Relaxed surfaces of Ca2MgHfSc2O8 (P21/c)

Miller indices refer to the conventional cell with roughly a = 6.2 Å, b = 11.1 Å, c = 9.4 Å, beta = 90.2°. A slab's termination, or an adsorbate's site, needn't be the most stable one. Unless it was free, the lattice is the bulk crystal's, which may come from another functional.

A (010) slab (8 Ca, 4 Hf, 4 Mg, 32 O and 8 Sc atoms), relaxed in r2SCAN with the first 24 atoms held:
56
Lattice="6.2512 0 0 0.0127 9.4233 0 0 0 25.3448" pbc="T T F"
O 2.34 5.466 10.739
O 5.484 5.462 10.747
Mg 5.473 0.746 11.099
Hf 2.304 0.759 11.089
Sc 3.933 4.064 11.144
Sc 0.758 4.03 11.153
Ca 0.759 7.145 11.521
Ca 3.945 7.106 11.645
O 2.35 2.727 11.806
O 5.466 2.75 11.786
O 0.794 0.16 12.28
O 3.878 0.223 12.293
O 0.801 4.871 13.065
O 3.884 4.935 13.052
O 2.357 7.439 13.538
O 5.472 7.461 13.559
Ca 3.939 2.395 13.7
Ca 0.753 2.434 13.824
Mg 5.479 5.457 14.246
Sc 0.765 8.741 14.192
Sc 3.94 8.775 14.201
Hf 2.31 5.471 14.256
O 2.334 0.754 14.606
O 5.477 0.751 14.598
O 2.385 0.128 7.673
O 5.438 0.195 7.662
O 3.91 6.73 8.153
Ca 2.332 2.238 8.301
O 0.798 6.743 8.283
Ca 5.478 2.256 8.486
Mg 0.781 8.758 8.587
Hf 3.958 8.755 8.595
Sc 2.331 5.591 8.731
Sc 5.5 5.627 8.727
O 0.782 4.045 8.786
O 3.909 4.026 8.84
O 3.862 1.269 9.727
O 0.824 1.344 9.766
O 2.405 8.306 10.221
O 5.408 8.287 10.175
O 2.399 3.594 15.124
O 5.402 3.575 15.17
O 3.868 5.98 15.617
O 0.83 6.056 15.578
O 3.915 8.738 16.505
Sc 2.325 0.879 16.614
Sc 5.494 0.916 16.617
O 0.789 8.757 16.559
Hf 3.952 4.043 16.75
Mg 0.775 4.047 16.758
Ca 5.484 6.967 16.859
Ca 2.339 6.95 17.044
O 0.791 2.031 17.061
O 3.904 2.018 17.192
O 2.391 4.84 17.672
O 5.444 4.907 17.683

A (001) slab (16 Ca, 8 Hf, 8 Mg, 64 O and 16 Sc atoms), relaxed in r2SCAN:
112
Lattice="6.2512 0 0 0 11.084 0 0 0 33.9445" pbc="T T F"
Ca 2.4 10 7.688
Ca 0.504 3.807 7.776
O 2.319 1.297 7.939
O 5.567 1.891 8.006
O 5.535 5.625 8.147
O 2.463 7.846 8.463
O 2.317 5.187 8.678
Hf 3.96 6.584 8.947
Sc 3.969 1.434 9.116
Mg 0.798 6.747 9.058
Sc 0.767 1.234 9.242
O 0.893 10.237 9.251
O 3.817 10.357 9.278
O 5.398 7.856 9.65
O 0.736 3.243 10.015
O 3.915 3.188 10.247
Sc 5.475 9.804 10.349
Hf 2.306 4.354 10.566
O 5.477 0.817 10.692
O 2.279 0.98 10.817
Mg 5.474 4.321 10.794
Sc 2.335 10.101 10.752
O 3.86 5.899 10.865
O 0.839 5.875 10.973
O 0.813 9.111 11.824
O 3.891 9.123 11.867
Ca 5.509 7.229 12.083
Ca 3.93 1.742 12.257
Ca 2.317 7.263 12.314
Ca 0.697 1.61 12.373
O 2.339 3.741 12.616
O 5.474 3.672 12.684
O 2.39 0.214 13.444
O 5.42 0.218 13.479
O 3.923 6.345 13.829
Hf 3.972 9.87 13.837
O 0.784 6.362 13.859
Mg 0.788 9.845 13.855
Sc 0.774 4.277 13.959
Sc 3.922 4.273 13.985
O 2.391 8.648 14.395
O 5.47 8.673 14.444
O 0.807 2.346 14.771
O 3.872 2.357 14.83
Sc 2.329 6.756 15.294
Sc 5.503 6.765 15.263
Hf 2.308 1.14 15.37
Mg 5.476 1.165 15.362
O 2.341 4.682 15.393
O 5.48 4.675 15.383
O 0.843 10.795 15.779
O 3.859 10.76 15.765
O 0.795 7.394 16.577
O 3.918 7.402 16.604
Ca 2.329 9.314 16.923
Ca 5.517 9.428 16.879
Ca 3.941 3.772 17.021
Ca 0.753 3.886 17.066
O 2.352 1.86 17.34
O 5.475 1.852 17.368
O 2.412 5.218 18.179
O 5.427 5.253 18.166
Mg 0.794 6.707 18.583
Hf 3.962 6.682 18.575
O 0.791 10.217 18.562
O 3.929 10.224 18.551
Sc 0.767 1.223 18.681
Sc 3.941 1.214 18.651
O 2.398 7.899 19.114
O 5.463 7.888 19.174
O 0.8 3.131 19.5
O 3.879 3.106 19.549
Sc 2.349 9.815 19.959
Sc 5.496 9.819 19.985
O 2.347 0.803 20.116
O 5.486 0.82 20.086
Hf 2.298 4.328 20.108
Mg 5.482 4.303 20.089
O 0.851 5.76 20.466
O 3.881 5.756 20.501
O 0.796 9.214 21.261
O 3.931 9.283 21.329
Ca 3.953 1.721 21.631
Ca 5.573 7.152 21.571
Ca 2.34 7.284 21.687
Ca 0.761 1.687 21.861
O 2.38 3.581 22.077
O 5.458 3.569 22.12
O 5.431 0.333 22.972
O 2.41 0.357 23.08
O 3.991 6.522 23.128
Sc 3.936 4.559 23.192
Mg 0.796 9.863 23.151
O 0.794 6.359 23.252
Hf 3.965 9.896 23.378
Sc 0.795 4.262 23.595
O 2.355 8.73 23.697
O 5.534 8.785 23.929
O 0.873 2.314 24.294
O 5.377 4.695 24.693
O 2.454 4.815 24.667
Sc 5.504 6.776 24.702
Sc 2.301 6.976 24.829
Mg 5.472 1.205 24.886
Hf 2.311 1.042 24.998
O 3.954 10.729 25.267
O 3.807 2.304 25.481
O 0.736 0.083 25.797
O 0.703 7.433 25.939
O 3.952 6.839 26.006
Ca 5.766 9.349 26.168
Ca 3.87 4.458 26.257

A (012) slab (24 Ca, 12 Hf, 12 Mg, 96 O and 24 Sc atoms), relaxed in r2SCAN with the first 77 atoms held:
168
Lattice="6.2512 0 0 0.0127 24.0878 0 0 0 28.8443" pbc="T T F"
Hf 2.31 23.634 11.72
O 5.477 11.273 11.846
O 2.334 11.266 11.853
Ca 3.932 2.589 12.204
Ca 0.746 2.719 12.191
O 2.38 19.956 12.216
O 5.463 19.993 12.27
Mg 0.778 5.91 12.5
Hf 3.947 5.896 12.491
O 2.374 7.214 12.513
O 5.457 7.227 12.577
Sc 2.324 9.311 12.569
Sc 5.499 9.316 12.603
O 2.35 14.615 12.573
O 5.466 14.643 12.586
O 0.78 17.629 12.633
O 3.924 17.62 12.632
O 2.395 4.384 12.703
O 5.417 4.413 12.673
O 3.862 22.432 12.662
O 0.84 22.475 12.662
Ca 3.939 12.742 13.008
Ca 0.753 12.643 13.093
O 2.344 0.977 13.251
O 5.459 0.966 13.28
Sc 0.758 15.726 13.516
Sc 3.933 15.747 13.544
Sc 2.33 18.541 13.765
Sc 5.505 18.562 13.792
O 0.792 9.234 14.029
O 3.907 9.224 14.058
Ca 5.511 21.646 14.216
Ca 2.325 21.546 14.301
O 0.834 5.787 14.636
O 3.856 5.817 14.605
O 5.424 11.814 14.647
O 2.401 11.856 14.646
Sc 0.752 0.885 14.705
Sc 3.927 0.89 14.74
O 0.794 2.974 14.732
O 2.34 16.669 14.676
O 5.484 16.66 14.676
O 0.798 19.646 14.723
O 3.914 19.674 14.736
O 3.878 2.987 14.795
Hf 2.304 4.305 14.817
Mg 5.473 4.29 14.809
O 0.801 14.295 15.039
Ca 5.505 7.482 15.117
Ca 2.319 7.612 15.104
O 3.884 14.332 15.092
O 0.787 23.016 15.462
O 3.93 23.022 15.456
Mg 0.785 10.65 15.604
Hf 3.954 10.654 15.588
Mg 5.479 13.437 16.04
Hf 2.31 13.433 16.057
O 2.334 1.066 16.189
O 5.477 1.072 16.182
Ca 3.945 16.476 16.54
Ca 0.759 16.606 16.528
O 2.38 9.756 16.552
O 5.463 9.793 16.606
Mg 0.791 19.798 16.836
Hf 3.96 19.783 16.827
O 2.386 21.101 16.849
O 2.35 4.414 16.909
O 5.466 4.442 16.922
O 5.47 21.114 16.913
Sc 2.337 23.198 16.905
Sc 5.512 23.203 16.939
O 0.78 7.428 16.969
O 3.924 7.419 16.969
O 3.862 12.232 16.998
O 0.84 12.274 16.998
O 2.408 18.271 17.039
O 5.43 18.301 17.009
O 0.813 20.803 7.663
O 3.873 20.763 7.688
O 2.389 17.536 7.935
O 5.398 14.751 8.016
Ca 3.91 12.931 8.096
Ca 0.741 13.025 8.081
O 5.445 17.61 8.132
Hf 3.962 16.318 8.219
O 2.384 14.685 8.262
Mg 0.781 16.37 8.272
Sc 2.321 19.697 8.319
O 2.339 0.566 8.372
O 5.453 0.56 8.361
O 0.773 3.691 8.38
O 3.9 3.734 8.41
Sc 5.498 19.906 8.495
Ca 3.905 22.875 8.591
Ca 0.779 22.856 8.721
O 2.338 11.423 8.958
O 5.469 11.424 8.953
Sc 0.766 1.688 9.1
Sc 3.902 1.689 9.139
Sc 2.318 4.393 9.398
Sc 5.479 4.4 9.403
O 0.824 19.269 9.856
O 3.884 19.257 9.902
O 5.429 21.689 9.996
O 0.779 5.909 10.128
Ca 2.33 7.571 10.196
Ca 5.495 7.592 10.188
O 3.887 16.091 10.182
O 2.4 21.974 10.229
O 3.917 5.913 10.26
Sc 0.78 11.136 10.336
O 0.824 16.031 10.252
O 2.324 2.705 10.376
O 5.472 2.7 10.361
Sc 3.908 11.132 10.364
O 0.784 13.289 10.383
O 3.896 13.315 10.407
Hf 2.296 14.583 10.527
Mg 5.483 14.593 10.586
O 0.762 0.336 10.711
O 3.9 0.369 10.764
Ca 5.518 17.838 10.841
O 3.913 9.107 10.93
Ca 2.32 17.904 10.874
O 0.782 9.102 10.954
Mg 0.794 20.821 11.27
Hf 3.933 20.836 11.265
Mg 5.486 23.723 11.807
Ca 3.95 2.556 17.437
O 2.342 15.034 17.358
O 5.478 15.015 17.41
Ca 0.739 2.478 17.48
Sc 0.758 5.554 18.101
Sc 3.943 5.561 18.137
Sc 2.352 8.317 18.192
Sc 5.481 8.333 18.217
O 0.811 22.91 18.278
O 3.917 22.94 18.312
Ca 5.498 11.253 18.608
Ca 2.348 11.225 18.673
O 5.426 1.325 18.919
O 0.792 9.605 18.931
O 3.92 9.613 18.93
Sc 0.762 14.511 18.875
O 2.395 1.484 18.962
O 2.343 6.486 18.973
O 5.483 6.503 19.009
Sc 3.947 14.551 18.95
Mg 5.495 18.027 19.025
Hf 2.329 18.06 19.043
O 3.872 19.586 19.015
O 0.832 16.726 19.117
O 3.883 16.76 19.225
O 0.849 19.526 19.175
O 0.809 3.875 19.34
O 3.901 3.901 19.395
Ca 2.337 21.545 19.385
Ca 5.529 21.454 19.384
O 2.363 13.508 19.502
O 5.476 13.501 19.587
Mg 0.767 0.236 20.126
Hf 3.989 0.227 20.116
Hf 2.33 2.905 20.348
Mg 5.481 2.893 20.279
O 2.403 23.246 20.646
O 5.478 23.139 20.691
O 3.9 1.91 21.222
O 0.787 1.988 21.201
